Relaxed crystal structures

Ba2GaSnN (P21/m), relaxed in r2SCAN:
{"group": "P2_1/m", "cell": {"a": 7.428, "b": 4.402, "c": 9.582, "beta": 109.33}, "sites": [["Ba", "2e", 0.1941, 0.25, 0.3739], ["Ba", "2e", 0.1985, 0.25, 0.9641], ["Ga", "2e", 0.5524, 0.25, 0.762], ["Sn", "2e", 0.6634, 0.25, 0.2973], ["N", "2e", 0.8201, 0.25, 0.8318]]}

Ba2PrGaS5 (Fmmm), relaxed in r2SCAN:
{"group": "Fmmm", "cell": {"a": 11.505, "b": 11.69, "c": 13.629}, "sites": [["Ba", "8f", 0.25, 0.25, 0.25], ["Ba", "8h", 0, 0.1575, 0], ["Pr", "8g", 0.3338, 0, 0], ["Ga", "8i", 0, 0, 0.2488], ["S", "8e", 0.25, 0.25, 0], ["S", "16m", 0, 0.1402, 0.3611], ["S", "16n", 0.1559, 0, 0.1473]]}

Ba2PrGaS5 (Ima2), relaxed in r2SCAN:
{"group": "Ima2", "cell": {"a": 13.647, "b": 8.295, "c": 8.172}, "sites": [["Ba", "4a", 0, 0, 0], ["Ba", "4b", 0.25, 0.8416, 0.3401], ["Pr", "4b", 0.25, 0.1666, 0.6681], ["Ga", "4a", 0, 0, 0.5012], ["S", "4b", 0.25, 0.0226, 1.0018], ["S", "8c", 0.3958, 0.1622, 0.3605], ["S", "8c", 0.3898, 0.8739, 0.6576]]}

Ba2GaGeP (P21/m), relaxed in r2SCAN:
{"group": "P2_1/m", "cell": {"a": 7.88, "b": 4.38, "c": 9.914, "beta": 107.26}, "sites": [["Ba", "2e", 0.2022, 0.25, 0.4081], ["Ba", "2e", 0.2295, 0.25, 0.9575], ["Ga", "2e", 0.5172, 0.25, 0.7415], ["Ge", "2e", 0.6574, 0.25, 0.2978], ["P", "2e", 0.8217, 0.25, 0.8241]]}

Ba5Ga4Se10 (Fmm2), relaxed in r2SCAN:
{"group": "Fmm2", "cell": {"a": 12.582, "b": 14.094, "c": 12.445}, "sites": [["Ba", "4a", 0, 0, 0], ["Ba", "8b", 0.25, 0.25, 0.0997], ["Ba", "8d", 0.1449, 0, 0.3511], ["Ga", "8c", 0, 0.2514, 0.3409], ["Ga", "8d", 0.0977, 0, 0.7147], ["Se", "8c", 0, 0.1468, 0.1921], ["Se", "8c", 0, 0.155, 0.495], ["Se", "8d", 0.2449, 0, 0.5962], ["Se", "16e", 0.151, 0.1405, 0.8348]]}

Ba5Ga4Se10 (C2), relaxed in r2SCAN:
{"group": "C2", "cell": {"a": 12.925, "b": 13.015, "c": 9.618, "beta": 134.49}, "sites": [["Ba", "2a", 0, 0.5, 0], ["Ba", "4c", 0.3866, 0.2819, 0.5882], ["Ba", "2b", 0, 0.4168, 0.5], ["Ba", "2b", 0, 0.0984, 0.5], ["Ga", "4c", 0.2227, 0.265, -0.0038], ["Ga", "4c", 0.1102, 0.0967, 0.1765], ["Se", "4c", 0.2444, 0.0146, 0.485], ["Se", "4c", 0.323, 0.1282, 0.2281], ["Se", "4c", 0.3154, 0.4122, 0.1989], ["Se", "4c", 0.9618, 0.2665, 0.7623], ["Se", "4c", 0.2889, 0.2443, 0.823]]}

Ba2GaGeP (P21/m), relaxed in r2SCAN:
{"group": "P2_1/m", "cell": {"a": 9.033, "b": 4.512, "c": 8.031, "beta": 97.93}, "sites": [["Ba", "2e", 0.6793, 0.25, 0.9197], ["Ba", "2e", 0.7973, 0.25, 0.4447], ["Ga", "2e", 0.0791, 0.25, 0.8684], ["Ge", "2e", 0.0723, 0.25, 0.2029], ["P", "2e", 0.331, 0.25, 0.7995]]}
